Relaxed point defects in Al2Si4O11 (P-1)

Each is one defect in a periodic cell, named by the atoms that it adds and removes. Nearby atoms may have rearranged, and its site needn't be the most stable one. Unless it was free, the lattice is the bulk crystal's, which may come from another functional.

One interstitial Zn atom (Al8O44Si16Zn, charge +2), relaxed in r2SCAN+rVV10:
69
Lattice="10.3635 0.0062 0.0356 0.7719 4.7227 -9.2026 4.9682 9.111 0.0034" pbc="T T T"
Zn 4.611 6.99 -9.185
Al 7.239 8.54 -9.161
Al 10.127 10.253 -9.168
Al 12.277 8.362 -9.074
O 8.706 9.345 -9.117
Al 4.756 10.043 -9.099
O 3.647 8.67 -8.85
O 3.398 5.098 -8.089
O 11.816 6.945 -8.072
O 6.711 7.11 -8.084
O 6.191 9.738 -8.058
O 8.403 4.923 -8.037
O 11.471 9.724 -8.023
O 14.339 11.421 -8.007
O 9.54 11.73 -8.041
Si 3.651 5.344 -6.457
Si 8.761 5.252 -6.456
Si 11.472 6.844 -6.464
Si 6.372 6.969 -6.455
Si 9.125 11.546 -6.456
Si 11.556 9.838 -6.37
Si 6.415 9.938 -6.436
Si 14.197 11.421 -6.359
O 9.977 6.291 -6.275
O 4.833 6.457 -6.346
O 7.7 10.86 -6.205
O 2.245 5.864 -5.86
O 12.862 10.653 -5.945
O 9.173 3.828 -5.818
O 4.122 3.931 -5.831
O 7.402 5.891 -5.838
O 11.626 8.321 -5.835
O 6.566 8.438 -5.823
O 5.117 10.649 -5.808
O 10.257 10.607 -5.809
O 8.282 7.723 -3.373
O 6.82 9.927 -3.354
O 6.182 3.384 -3.323
O 11.39 3.372 -3.309
O 4.306 5.317 -3.348
O 9.625 5.438 -3.33
O 13.506 7.759 -3.334
O 12.147 10.05 -3.309
O 10.899 7.726 -3.19
O 5.701 7.497 -2.968
O 8.814 2.98 -2.871
O 3.594 2.791 -2.834
Si 9.564 6.955 -2.782
Si 12.21 8.533 -2.772
Si 2.053 2.285 -2.726
Si 7.323 2.416 -2.681
Si 4.777 3.904 -2.723
Si 10.034 4.015 -2.69
Si 4.273 6.813 -2.72
Si 6.981 8.428 -2.742
O 1.71 2.146 -1.098
O 6.977 2.315 -1.074
O 5.032 4.151 -1.091
O 10.393 4.343 -1.11
O 3.857 6.632 -1.137
O 9.414 6.949 -1.135
O 7.209 8.632 -1.122
O 12.299 8.649 -1.12
O 4.788 0.58 -0.328
Al 6.52 0.895 -0.075
Al 8.64 8.323 -0.077
Al 1.192 0.716 -0.017
Al 13.637 8.117 0.028
O 15.064 9.015 -0.012

One interstitial Zn atom (Al8O44Si16Zn), relaxed in r2SCAN+rVV10:
69
Lattice="10.3635 0.0062 0.0356 0.7719 4.7227 -9.2026 4.9682 9.111 0.0034" pbc="T T T"
Al 2.186 5.536 -9.177
Al 7.021 8.421 -9.164
Al 9.893 10.112 -9.152
Al 14.649 12.953 -9.14
O 0.779 4.641 -8.997
O 8.482 9.221 -8.97
O 11.949 7.039 -8.052
O 5.989 9.657 -8.072
O 8.625 5.018 -8.022
O 3.538 5.066 -8.042
O 6.775 6.997 -8.045
O 11.26 9.643 -8.028
O 14.397 11.516 -8.032
O 9.362 11.604 -8.029
Zn 3.803 8.312 -7.01
Si 11.625 6.889 -6.453
Si 6.264 9.867 -6.466
Si 8.971 11.45 -6.452
Si 3.769 5.267 -6.431
Si 8.935 5.278 -6.436
Si 6.485 6.882 -6.439
Si 11.435 9.844 -6.408
Si 14.129 11.446 -6.418
O 10.186 6.245 -6.205
O 7.519 10.823 -6.22
O 5.08 6.156 -6.118
O 12.678 10.823 -6.084
O 4.016 3.809 -5.784
O 9.223 3.824 -5.799
O 2.422 5.95 -5.837
O 7.635 5.969 -5.775
O 6.526 8.389 -5.836
O 11.62 8.363 -5.767
O 10.093 10.498 -5.794
O 4.963 10.567 -5.793
O 6.016 3.327 -3.379
O 4.343 5.417 -3.359
O 9.558 5.421 -3.364
O 8.5 7.874 -3.363
O 13.669 7.877 -3.37
O 6.86 9.976 -3.378
O 11.212 3.327 -3.337
O 12.01 9.978 -3.346
O 8.615 2.955 -3.009
O 5.903 7.52 -3.03
O 3.449 2.931 -2.948
O 11.093 7.511 -2.926
Si 1.968 2.348 -2.724
Si 7.144 2.363 -2.731
Si 4.668 3.957 -2.732
Si 9.848 3.957 -2.731
Si 4.437 6.914 -2.747
Si 9.621 6.903 -2.712
Si 7.143 8.51 -2.749
Si 12.328 8.518 -2.717
O 1.582 2.192 -1.142
O 6.831 2.273 -1.126
O 4.975 4.221 -1.143
O 10.049 4.182 -1.121
O 4.131 6.834 -1.145
O 9.233 6.762 -1.13
O 7.358 8.733 -1.137
O 12.631 8.79 -1.131
O 12.78 4.652 -0.393
O 10.122 9.132 -0.159
Al 3.891 5.398 -0.06
Al 6.605 0.85 -0.015
Al 11.417 3.711 -0.025
Al 8.705 8.249 -0.012

One interstitial Zn atom (Al8O44Si16Zn, charge -2), loosely relaxed in r2SCAN+rVV10:
69
Lattice="10.3635 0.0062 0.0356 0.7719 4.7227 -9.2026 4.9682 9.111 0.0034" pbc="T T T"
Al 2.237 5.568 -9.154
Al 9.547 12.978 -9.167
Al 14.688 12.957 -9.144
O 5.804 13.753 -9.122
O 8.743 5.119 -8.057
O 11.947 7.023 -8.056
O 6.86 7.065 -8.105
O 5.898 9.658 -8.096
O 14.254 11.557 -8.058
O 3.579 5.059 -8.028
O 11.253 9.684 -8.029
O 9.358 11.593 -8.018
Zn 4.111 7.962 -7.574
Si 6.198 6.924 -6.532
Si 6.158 9.831 -6.48
Si 8.88 11.432 -6.462
Si 3.878 5.28 -6.408
Si 8.92 5.415 -6.446
Si 11.704 6.907 -6.449
Si 11.404 9.875 -6.412
Si 14.038 11.518 -6.438
O 7.46 10.736 -6.279
O 10.31 6.188 -6.13
O 12.597 10.898 -6.063
O 5.419 5.541 -5.971
O 7.696 6.26 -5.908
O 4.855 10.588 -5.853
O 3.731 3.761 -5.792
O 9.125 3.905 -5.838
O 2.569 6.072 -5.816
O 6.455 8.414 -5.764
O 11.69 8.402 -5.801
O 10.026 10.479 -5.803
O 6.003 3.334 -3.379
O 12.073 9.997 -3.362
O 11.192 3.239 -3.296
O 4.342 5.412 -3.329
O 9.661 5.407 -3.281
O 8.545 7.838 -3.315
O 13.741 7.888 -3.313
O 6.85 9.927 -3.312
O 3.457 2.878 -3.081
O 8.61 3.009 -3.046
O 11.136 7.57 -2.966
O 5.952 7.453 -2.938
Si 7.159 2.391 -2.752
Si 2 2.318 -2.703
Si 4.627 3.931 -2.749
Si 4.466 6.882 -2.663
Si 9.706 6.903 -2.673
Si 7.181 8.462 -2.701
Si 12.387 8.543 -2.708
Si 9.88 3.928 -2.646
O 6.853 2.298 -1.162
O 1.772 2.227 -1.092
O 4.809 4.098 -1.135
O 4.167 6.788 -1.074
O 9.368 6.779 -1.085
O 7.445 8.722 -1.107
O 12.667 8.821 -1.128
O 10.028 4.045 -1.033
O 12.502 5.022 -0.985
Al 3.586 5.29 -0.072
O 10.196 9.146 -0.098
Al 6.66 0.923 0.012
Al 6.183 3.762 0.001
Al 11.663 3.846 0.019
O 7.59 4.688 -0.043
Al 9.136 5.356 0.017

One interstitial Zn atom (Al8O44Si16Zn, charge -4), loosely relaxed in r2SCAN+rVV10:
69
Lattice="10.3635 0.0062 0.0356 0.7719 4.7227 -9.2026 4.9682 9.111 0.0034" pbc="T T T"
Al 7.041 5.507 -9.177
O 8.459 9.259 -9.154
Al 2.268 5.507 -9.115
Al 6.997 8.403 -9.087
Al 12.252 8.415 -9.068
Al 4.696 10.202 -9.142
Al 14.621 13.081 -9.102
Al 9.748 13.157 -9.108
Al 9.888 10.143 -9.048
O 6.623 6.987 -8.067
O 3.608 5.078 -8.03
O 8.654 5.156 -8.034
O 12.01 7.02 -7.959
O 6.014 9.679 -8.029
O 9.255 11.567 -8.016
O 14.494 11.642 -8.035
O 11.235 9.611 -7.926
Zn 11.743 12.688 -7.423
O 4.338 7.27 -6.847
Si 5.989 6.865 -6.469
Si 8.828 5.378 -6.394
Si 4.022 5.606 -6.443
Si 11.66 6.841 -6.357
Si 6.175 9.908 -6.389
Si 8.952 11.538 -6.4
Si 13.833 11.583 -6.447
Si 11.484 9.818 -6.295
O 10.185 6.232 -6.17
O 7.571 10.735 -6.117
O 12.979 10.25 -5.868
O 4.948 10.8 -5.884
O 4.017 3.913 -5.812
O 2.45 5.901 -5.775
O 7.504 6.101 -5.85
O 6.387 8.405 -5.808
O 10.171 10.617 -5.75
O 9.228 3.943 -5.699
O 11.472 8.306 -5.692
O 6.072 3.343 -3.287
O 4.396 5.453 -3.31
O 13.688 7.922 -3.282
O 12.006 9.977 -3.257
O 11.242 3.257 -3.209
O 9.591 5.37 -3.202
O 8.516 7.77 -3.246
O 6.981 9.949 -3.233
O 3.474 3.004 -2.952
O 11.145 7.442 -2.996
O 5.922 7.554 -2.99
O 8.647 2.912 -2.898
Si 4.712 3.992 -2.682
Si 4.466 6.952 -2.693
Si 12.303 8.507 -2.656
Si 2.058 2.33 -2.617
Si 7.161 2.344 -2.605
Si 9.884 3.897 -2.6
Si 9.693 6.877 -2.6
Si 7.2 8.464 -2.606
O 4.968 4.241 -1.097
O 4.161 6.848 -1.111
O 12.493 8.677 -1.054
O 1.752 2.211 -1.028
O 6.882 2.252 -1.026
O 10.12 4.115 -1.002
O 9.481 6.774 -0.997
O 7.354 8.574 -1.006
O 9.837 9.545 -0.995
O 12.815 4.685 -0.157
O 10.311 0.129 -0.067

One interstitial Zn atom (Al8O44Si16Zn, charge -3, atomic moments summing to 0.3 μB), loosely relaxed in r2SCAN+rVV10:
69
Lattice="10.3635 0.0062 0.0356 0.7719 4.7227 -9.2026 4.9682 9.111 0.0034" pbc="T T T"
Al 2.244 5.584 -9.152
Al 9.538 12.969 -9.163
Al 14.695 12.956 -9.14
O 5.809 13.76 -9.131
O 8.746 5.122 -8.064
O 11.941 7.024 -8.051
O 6.893 7.07 -8.101
O 5.918 9.683 -8.103
O 14.258 11.563 -8.051
O 3.548 4.999 -8.026
O 11.27 9.681 -8.029
O 9.355 11.571 -8.028
Zn 4.082 8.045 -7.519
Si 6.164 6.949 -6.549
Si 6.13 9.822 -6.47
Si 8.88 11.413 -6.468
Si 3.87 5.273 -6.421
Si 8.902 5.41 -6.448
Si 11.696 6.904 -6.445
Si 11.429 9.862 -6.411
Si 14.044 11.5 -6.429
O 7.467 10.712 -6.293
O 10.305 6.165 -6.139
O 5.405 5.55 -5.979
O 12.588 10.916 -6.024
O 7.676 6.251 -5.914
O 3.746 3.747 -5.797
O 9.089 3.903 -5.843
O 2.556 6.053 -5.821
O 6.506 8.416 -5.757
O 11.619 8.383 -5.772
O 10.04 10.476 -5.815
O 4.93 10.705 -5.798
O 6 3.33 -3.398
O 12.062 9.988 -3.36
O 11.192 3.257 -3.32
O 4.342 5.423 -3.346
O 9.648 5.403 -3.285
O 8.552 7.837 -3.321
O 13.74 7.888 -3.307
O 6.867 9.932 -3.339
O 3.45 2.897 -3.067
O 8.607 3.002 -3.032
O 11.14 7.555 -2.954
O 5.954 7.459 -2.938
Si 7.15 2.385 -2.757
Si 4.633 3.946 -2.757
Si 1.988 2.323 -2.721
Si 4.467 6.885 -2.658
Si 9.704 6.896 -2.672
Si 7.187 8.47 -2.715
Si 12.386 8.538 -2.702
Si 9.881 3.926 -2.644
O 6.829 2.287 -1.172
O 4.853 4.15 -1.161
O 1.703 2.214 -1.128
O 4.169 6.789 -1.07
O 9.359 6.769 -1.089
O 7.455 8.729 -1.123
O 12.667 8.82 -1.125
O 10.048 4.052 -1.037
O 12.508 5.039 -0.999
O 7.608 4.658 -0.053
Al 3.584 5.263 -0.05
O 10.21 9.108 -0.07
Al 6.652 0.924 0.022
Al 6.175 3.766 0.01
Al 11.727 3.836 0.032
Al 9.148 5.341 0.021

One interstitial Zn atom (Al8O44Si16Zn, charge -1, atomic moments summing to 0.5 μB), relaxed in r2SCAN+rVV10:
69
Lattice="10.3635 0.0062 0.0356 0.7719 4.7227 -9.2026 4.9682 9.111 0.0034" pbc="T T T"
Al 2.237 5.556 -9.161
O 8.381 9.355 -9.159
Al 9.895 10.085 -9.178
Al 9.534 12.965 -9.181
Al 14.686 12.969 -9.151
O 5.799 13.755 -9.057
O 6.82 7.046 -8.082
O 11.961 7.034 -8.058
O 5.908 9.675 -8.108
O 14.293 11.551 -8.065
O 3.579 5.055 -8.022
O 8.719 5.109 -8.048
O 11.247 9.654 -8.036
O 9.358 11.586 -8.02
Zn 4.018 8.058 -7.481
Si 6.381 6.912 -6.484
Si 6.17 9.852 -6.495
Si 8.906 11.408 -6.46
Si 3.85 5.239 -6.407
Si 8.968 5.371 -6.447
Si 11.714 6.903 -6.449
Si 11.413 9.854 -6.418
Si 14.05 11.495 -6.448
O 7.463 10.758 -6.266
O 10.325 6.178 -6.146
O 12.603 10.886 -6.092
O 5.34 5.733 -6.022
O 7.746 6.207 -5.851
O 4.864 10.569 -5.85
O 3.844 3.744 -5.772
O 9.15 3.875 -5.833
O 2.566 6.047 -5.82
O 6.453 8.411 -5.801
O 11.703 8.388 -5.792
O 10.034 10.443 -5.805
O 5.994 3.346 -3.38
O 12.03 9.995 -3.357
O 11.184 3.258 -3.308
O 4.333 5.427 -3.347
O 9.62 5.41 -3.308
O 8.549 7.863 -3.323
O 13.734 7.913 -3.339
O 6.848 9.941 -3.325
O 3.443 2.903 -3.052
O 8.593 2.991 -3.038
O 5.956 7.467 -2.979
O 11.143 7.535 -2.95
Si 4.622 3.951 -2.752
Si 1.984 2.329 -2.71
Si 7.134 2.386 -2.749
Si 9.854 3.932 -2.679
Si 4.467 6.909 -2.706
Si 9.69 6.902 -2.685
Si 7.181 8.479 -2.712
Si 12.374 8.542 -2.717
O 1.724 2.224 -1.1
O 6.823 2.296 -1.15
O 4.835 4.145 -1.139
O 10.018 4.075 -1.064
O 4.169 6.827 -1.11
O 9.335 6.77 -1.098
O 7.423 8.723 -1.109
O 12.664 8.827 -1.134
O 12.566 4.946 -0.852
Al 3.684 5.356 -0.093
O 10.181 9.133 -0.094
Al 6.648 0.896 -0.004
Al 6.186 3.742 -0.002
Al 11.559 3.806 -0.011

One interstitial Zn atom (Al8O44Si16Zn, charge +1, atomic moments summing to 0.7 μB), relaxed in r2SCAN+rVV10:
69
Lattice="10.3635 0.0062 0.0356 0.7719 4.7227 -9.2026 4.9682 9.111 0.0034" pbc="T T T"
Zn 4.604 6.99 -9.19
Al 7.157 8.488 -9.167
Al 4.748 10.091 -9.159
Al 10.024 10.205 -9.173
Al 12.211 8.392 -9.134
O 3.484 8.922 -9.058
O 8.609 9.309 -9.127
O 8.529 4.924 -8.006
O 3.366 4.963 -8.031
O 11.919 6.974 -8.041
O 6.903 7.06 -8.017
O 6.097 9.635 -8.035
O 11.342 9.666 -8.023
O 14.434 11.48 -8.009
O 9.463 11.641 -8.018
Si 8.866 5.24 -6.424
Si 3.698 5.272 -6.438
Si 6.454 6.892 -6.436
Si 11.573 6.858 -6.441
Si 6.34 9.849 -6.423
Si 11.504 9.831 -6.39
Si 14.192 11.417 -6.382
Si 9.052 11.47 -6.437
O 4.946 6.305 -6.332
O 10.091 6.268 -6.244
O 7.613 10.8 -6.212
O 12.779 10.742 -6.061
O 4.078 3.842 -5.781
O 9.248 3.806 -5.784
O 2.346 5.9 -5.815
O 7.517 5.868 -5.775
O 11.678 8.338 -5.802
O 6.538 8.369 -5.784
O 5.026 10.537 -5.79
O 10.182 10.526 -5.783
O 6.084 3.352 -3.366
O 11.277 3.391 -3.369
O 4.353 5.412 -3.399
O 9.546 5.454 -3.36
O 8.372 7.827 -3.387
O 13.579 7.845 -3.359
O 6.861 9.996 -3.392
O 12.083 10.032 -3.34
O 10.983 7.629 -3.08
O 5.785 7.566 -2.965
O 8.702 2.992 -2.902
O 3.484 2.949 -2.848
Si 9.57 6.954 -2.759
Si 7.058 8.515 -2.754
Si 12.257 8.54 -2.751
Si 1.977 2.361 -2.744
Si 7.221 2.401 -2.704
Si 4.732 3.982 -2.742
Si 9.928 4.019 -2.721
Si 4.346 6.895 -2.74
O 1.529 2.194 -1.163
O 3.935 6.724 -1.159
O 6.875 2.286 -1.104
O 5.065 4.291 -1.15
O 10.264 4.335 -1.139
O 9.328 6.891 -1.133
O 7.302 8.73 -1.142
O 12.42 8.704 -1.118
O 4.946 0.333 -0.123
Al 1.273 0.767 -0.013
Al 6.583 0.868 -0.011
Al 13.738 8.165 0.031
Al 8.651 8.274 -0.018
O 15.153 9.063 -0.014

One interstitial B atom (Al8BO44Si16, charge +3), loosely relaxed in r2SCAN+rVV10:
69
Lattice="10.3635 0.0062 0.0356 0.7719 4.7227 -9.2026 4.9682 9.111 0.0034" pbc="T T T"
Al 2.172 5.41 -9.106
Al 7.187 8.362 -9.078
O 3.464 8.939 -9.08
Al 9.927 10.258 -9.146
Al 14.541 13.014 -9.137
Al 4.685 10.286 -8.974
Al 12.059 8.522 -8.935
O 12.034 6.991 -8.082
O 6.04 9.577 -8.115
O 3.49 5.02 -7.992
O 8.581 4.999 -7.98
O 6.875 7.019 -7.975
O 11.289 9.773 -7.959
O 14.335 11.576 -7.962
O 9.407 11.651 -8.003
Si 6.307 9.866 -6.458
Si 3.781 5.323 -6.404
Si 8.917 5.313 -6.395
Si 6.489 6.911 -6.381
Si 11.644 6.89 -6.429
Si 8.998 11.506 -6.422
O 10.152 6.344 -6.27
Si 11.452 9.91 -6.296
O 7.502 10.918 -6.26
Si 14.132 11.5 -6.307
O 4.984 6.368 -6.187
O 12.681 10.898 -5.999
O 4.939 10.49 -5.872
O 4.158 3.878 -5.768
O 2.394 5.92 -5.815
O 6.605 8.425 -5.813
O 11.775 8.394 -5.849
O 9.322 3.881 -5.741
O 7.584 5.927 -5.717
O 10.065 10.495 -5.74
O 3.523 2.726 -3.499
O 11.297 3.335 -3.285
O 6.152 3.384 -3.344
O 4.277 5.317 -3.318
O 9.613 5.439 -3.3
O 8.418 7.848 -3.333
O 13.644 7.818 -3.294
O 6.662 9.875 -3.307
O 12.111 10.025 -3.321
O 11.042 7.612 -3.07
Si 2.073 2.268 -2.982
Si 4.648 3.787 -3.039
O 8.733 2.965 -2.88
O 5.863 7.371 -2.921
Si 7.254 2.386 -2.673
Si 9.941 3.995 -2.676
Si 4.377 6.821 -2.703
Si 9.622 6.958 -2.728
Si 7.057 8.415 -2.687
Si 12.305 8.531 -2.724
O 2.293 2.386 -1.253
O 4.453 3.664 -1.29
O 6.861 2.305 -1.079
O 10.261 4.246 -1.066
O 4.019 6.683 -1.094
O 9.364 6.876 -1.106
O 7.31 8.722 -1.088
O 12.485 8.725 -1.099
B 3.211 3.325 -0.807
O 5.004 0.29 -0.2
Al 6.564 0.856 0.014
O 7.732 4.645 -0.019
Al 8.725 8.304 0
O 15.208 9.153 -0.041

One interstitial B atom (Al8BO44Si16, charge -1), loosely relaxed in r2SCAN+rVV10:
69
Lattice="10.3635 0.0062 0.0356 0.7719 4.7227 -9.2026 4.9682 9.111 0.0034" pbc="T T T"
O 10.998 4.774 -9.142
Al 7.334 5.522 -9.13
Al 7.096 8.36 -9.124
Al 14.599 12.915 -9.129
O 8.571 9.158 -8.96
O 3.375 5.019 -8.122
O 11.983 7.088 -8.081
O 6.075 9.604 -8.061
O 11.301 9.739 -8.076
O 9.318 11.625 -8.088
O 6.777 6.959 -8.006
O 14.514 11.465 -8.045
O 8.546 4.872 -7.944
Si 3.603 5.369 -6.535
Si 11.54 6.946 -6.511
Si 6.335 9.83 -6.459
Si 11.492 9.928 -6.456
Si 8.988 11.537 -6.491
O 10.052 6.39 -6.353
O 4.623 6.607 -6.414
Si 6.254 6.863 -6.409
Si 14.258 11.401 -6.431
Si 8.945 5.176 -6.33
O 7.54 10.884 -6.217
O 12.753 10.886 -6.136
O 9.635 3.75 -5.863
O 4.067 3.94 -5.894
O 2.204 5.869 -5.888
O 11.687 8.431 -5.857
O 10.151 10.61 -5.852
O 6.598 8.377 -5.839
O 4.957 10.375 -5.818
B 7.33 5.641 -5.249
O 7.101 5.399 -4.02
O 6.879 10.031 -3.45
O 11.23 3.358 -3.394
O 4.373 5.37 -3.363
O 9.752 5.499 -3.43
O 13.509 7.68 -3.353
O 8.387 7.873 -3.442
O 5.968 3.099 -3.349
O 12.249 9.981 -3.328
O 5.722 7.7 -3.087
O 8.636 3.065 -2.952
O 10.922 7.736 -2.968
O 3.442 2.98 -2.914
Si 1.97 2.381 -2.766
Si 9.901 4.037 -2.769
Si 4.396 6.868 -2.761
Si 9.537 6.958 -2.778
Si 7.054 8.544 -2.83
Si 7.222 2.346 -2.677
Si 4.737 3.926 -2.727
Si 12.293 8.5 -2.692
O 1.531 2.229 -1.202
O 5.089 4.21 -1.15
O 10.15 4.297 -1.164
O 9.14 6.786 -1.198
O 7.279 8.756 -1.217
O 6.914 2.203 -1.071
O 4.149 6.779 -1.148
O 12.535 8.676 -1.087
O 2.584 4.475 -0.154
O 10.032 9.164 -0.152
Al 1.322 0.855 -0.06
Al 8.609 8.277 -0.072
Al 11.448 3.74 -0.023
Al 4.011 5.355 -0.033
Al 9.134 5.427 0.014

One interstitial B atom (Al8BO44Si16, charge -3), loosely relaxed in r2SCAN+rVV10:
69
Lattice="10.3635 0.0062 0.0356 0.7719 4.7227 -9.2026 4.9682 9.111 0.0034" pbc="T T T"
O 11.152 13.624 -9.151
Al 7.458 5.618 -9.118
Al 6.876 8.392 -9.106
O 8.342 9.245 -9.138
Al 9.79 10.092 -9.145
Al 2.348 5.544 -9.037
Al 9.594 13.018 -9.049
O 5.936 13.685 -9.02
O 5.89 9.718 -8.151
O 8.861 5.162 -8.098
O 14.374 11.615 -8.12
O 6.736 6.968 -8.015
O 12.053 7.042 -7.986
O 11.111 9.557 -8.014
O 9.305 11.56 -8.03
O 3.729 5.125 -7.94
O 4.48 7.313 -6.607
Si 6.211 9.939 -6.562
Si 9.014 5.384 -6.489
Si 14.078 11.503 -6.527
Si 11.731 6.91 -6.387
Si 11.374 9.856 -6.42
Si 8.897 11.517 -6.437
Si 6.354 6.999 -6.31
O 7.365 11.043 -6.295
Si 3.95 5.516 -6.247
O 10.249 6.352 -6.152
O 12.59 10.91 -6.236
O 6.83 8.583 -6.009
O 9.236 3.874 -5.88
O 7.74 6.087 -5.894
O 4.835 10.526 -5.904
O 4.064 3.836 -5.793
O 2.351 5.819 -5.822
O 11.752 8.423 -5.769
O 9.986 10.447 -5.818
B 5.053 6.491 -5.104
O 13.707 8.023 -3.41
O 11.963 10.035 -3.366
O 11.108 3.169 -3.304
O 5.874 3.329 -3.344
O 9.69 5.428 -3.322
O 8.551 7.866 -3.285
O 6.677 9.79 -3.264
Si 4.497 6.817 -3.188
O 3.884 5.224 -3.105
O 3.37 2.659 -2.954
O 8.481 3.074 -3.019
O 11.147 7.572 -2.857
Si 1.859 2.179 -2.684
Si 7.04 2.405 -2.712
Si 4.468 3.824 -2.675
Si 9.808 3.934 -2.707
Si 9.697 6.913 -2.652
Si 12.398 8.595 -2.713
O 6.035 7.284 -2.579
Si 7.168 8.385 -2.582
O 4.022 6.835 -1.291
O 12.738 8.949 -1.162
O 1.548 2.167 -1.088
O 6.754 2.265 -1.119
O 4.794 4.031 -1.087
O 9.994 4.103 -1.095
O 9.299 6.727 -1.088
O 7.591 8.832 -1.051
O 12.695 4.653 -0.181
Al 3.82 5.452 -0.183
Al 14.028 8.238 -0.093
Al 11.362 3.669 0.031

One interstitial B atom (Al8BO44Si16, charge -2, atomic moments summing to 0.5 μB), loosely relaxed in r2SCAN+rVV10:
69
Lattice="10.3635 0.0062 0.0356 0.7719 4.7227 -9.2026 4.9682 9.111 0.0034" pbc="T T T"
Al 2.055 5.49 -9.171
Al 7.356 5.566 -9.145
Al 7.075 8.441 -9.106
Al 12.212 8.382 -9.103
O 8.504 9.34 -9.07
Al 9.957 10.179 -9.113
O 10.946 4.734 -8.946
O 3.374 4.964 -8.064
O 6.969 7.028 -7.961
O 11.851 7.004 -8.016
O 6.044 9.615 -7.996
O 11.264 9.648 -7.958
O 9.489 11.672 -8.02
O 8.448 4.804 -7.926
O 14.434 11.456 -7.88
O 3.838 7.132 -6.796
Si 3.565 5.473 -6.485
Si 6.455 9.953 -6.452
Si 8.826 5.149 -6.383
Si 11.475 6.811 -6.439
Si 9.072 11.643 -6.441
O 9.982 6.253 -6.266
Si 6.654 7.073 -6.325
Si 11.444 9.804 -6.333
O 7.553 11.127 -6.282
Si 14.205 11.329 -6.298
O 12.793 10.609 -5.966
O 4.171 4.032 -5.86
O 7.159 8.602 -5.886
O 2.057 5.654 -5.824
B 4.818 6.939 -5.761
O 10.149 10.619 -5.768
O 9.208 3.729 -5.677
O 7.566 5.875 -5.67
O 11.51 8.293 -5.749
O 5.078 10.452 -5.717
Si 4.52 6.924 -3.798
O 13.649 7.94 -3.409
O 6.042 3.33 -3.307
O 11.239 3.329 -3.282
O 4.303 5.37 -3.336
O 9.575 5.426 -3.303
O 8.521 7.887 -3.321
O 6.881 9.977 -3.347
O 12.016 9.992 -3.276
O 5.92 7.484 -3.131
O 3.468 2.925 -2.865
O 8.648 2.968 -2.911
O 11.115 7.515 -2.936
Si 7.11 8.474 -2.76
Si 1.988 2.334 -2.666
Si 7.167 2.367 -2.651
Si 4.688 3.982 -2.661
Si 9.886 3.971 -2.661
Si 9.65 6.927 -2.684
Si 12.36 8.511 -2.671
O 1.545 2.157 -1.106
O 5.016 4.18 -1.083
O 10.145 4.232 -1.063
O 9.304 6.822 -1.098
O 7.26 8.663 -1.139
O 12.556 8.778 -1.079
O 6.896 2.276 -1.05
O 4.014 6.759 -1.047
O 5.034 0.208 -0.206
O 2.548 4.422 -0.033
Al 3.938 5.391 -0.007
Al 13.845 8.061 0.029
Al 8.656 8.323 -0.005

One interstitial B atom (Al8BO44Si16, atomic moments summing to 0.7 μB), loosely relaxed in r2SCAN+rVV10:
69
Lattice="10.3635 0.0062 0.0356 0.7719 4.7227 -9.2026 4.9682 9.111 0.0034" pbc="T T T"
Al 7.092 8.384 -9.16
Al 9.911 10.155 -9.177
O 11.015 4.748 -9.062
O 8.559 9.178 -8.976
O 3.401 5.028 -8.095
O 11.985 7.077 -8.058
O 6.055 9.594 -8.055
O 11.285 9.715 -8.058
O 9.327 11.622 -8.067
O 8.547 4.906 -7.982
O 6.792 6.972 -8.034
O 14.494 11.478 -8.045
Si 3.623 5.328 -6.503
Si 6.28 6.93 -6.481
Si 11.576 6.951 -6.486
Si 6.318 9.853 -6.461
Si 8.986 11.513 -6.474
Si 9.002 5.195 -6.433
Si 11.477 9.913 -6.441
Si 14.221 11.401 -6.437
O 10.071 6.394 -6.314
O 4.731 6.493 -6.34
O 7.529 10.879 -6.211
O 12.726 10.89 -6.133
O 9.534 3.773 -5.856
O 4.064 3.906 -5.857
O 2.246 5.887 -5.861
O 6.587 8.385 -5.835
O 11.702 8.427 -5.827
O 4.944 10.405 -5.818
O 10.133 10.574 -5.829
B 7.378 5.682 -5.34
O 7.096 5.418 -4.171
O 5.961 3.138 -3.365
O 11.211 3.356 -3.39
O 4.392 5.365 -3.372
O 9.697 5.503 -3.415
O 13.545 7.706 -3.372
O 8.393 7.866 -3.419
O 6.847 10.014 -3.433
O 12.238 9.994 -3.354
O 5.766 7.637 -3.068
O 8.604 3.103 -2.972
O 10.954 7.716 -2.978
O 3.418 2.965 -2.906
Si 1.941 2.369 -2.755
Si 9.891 4.042 -2.756
Si 4.4 6.861 -2.765
Si 9.56 6.97 -2.754
Si 7.061 8.539 -2.8
Si 7.207 2.358 -2.705
Si 4.704 3.912 -2.725
Si 12.312 8.512 -2.725
O 1.504 2.217 -1.19
O 5.06 4.209 -1.151
O 10.143 4.295 -1.154
O 4.128 6.773 -1.154
O 9.171 6.801 -1.175
O 7.282 8.753 -1.188
O 6.901 2.22 -1.098
O 12.558 8.701 -1.115
O 2.572 4.457 -0.121
Al 8.621 8.275 -0.05
O 10.038 9.175 -0.143
Al 1.331 0.846 -0.033
Al 6.572 0.801 0.004
Al 11.433 3.728 -0.01
Al 3.989 5.348 -0.028
Al 13.845 8.173 0.035
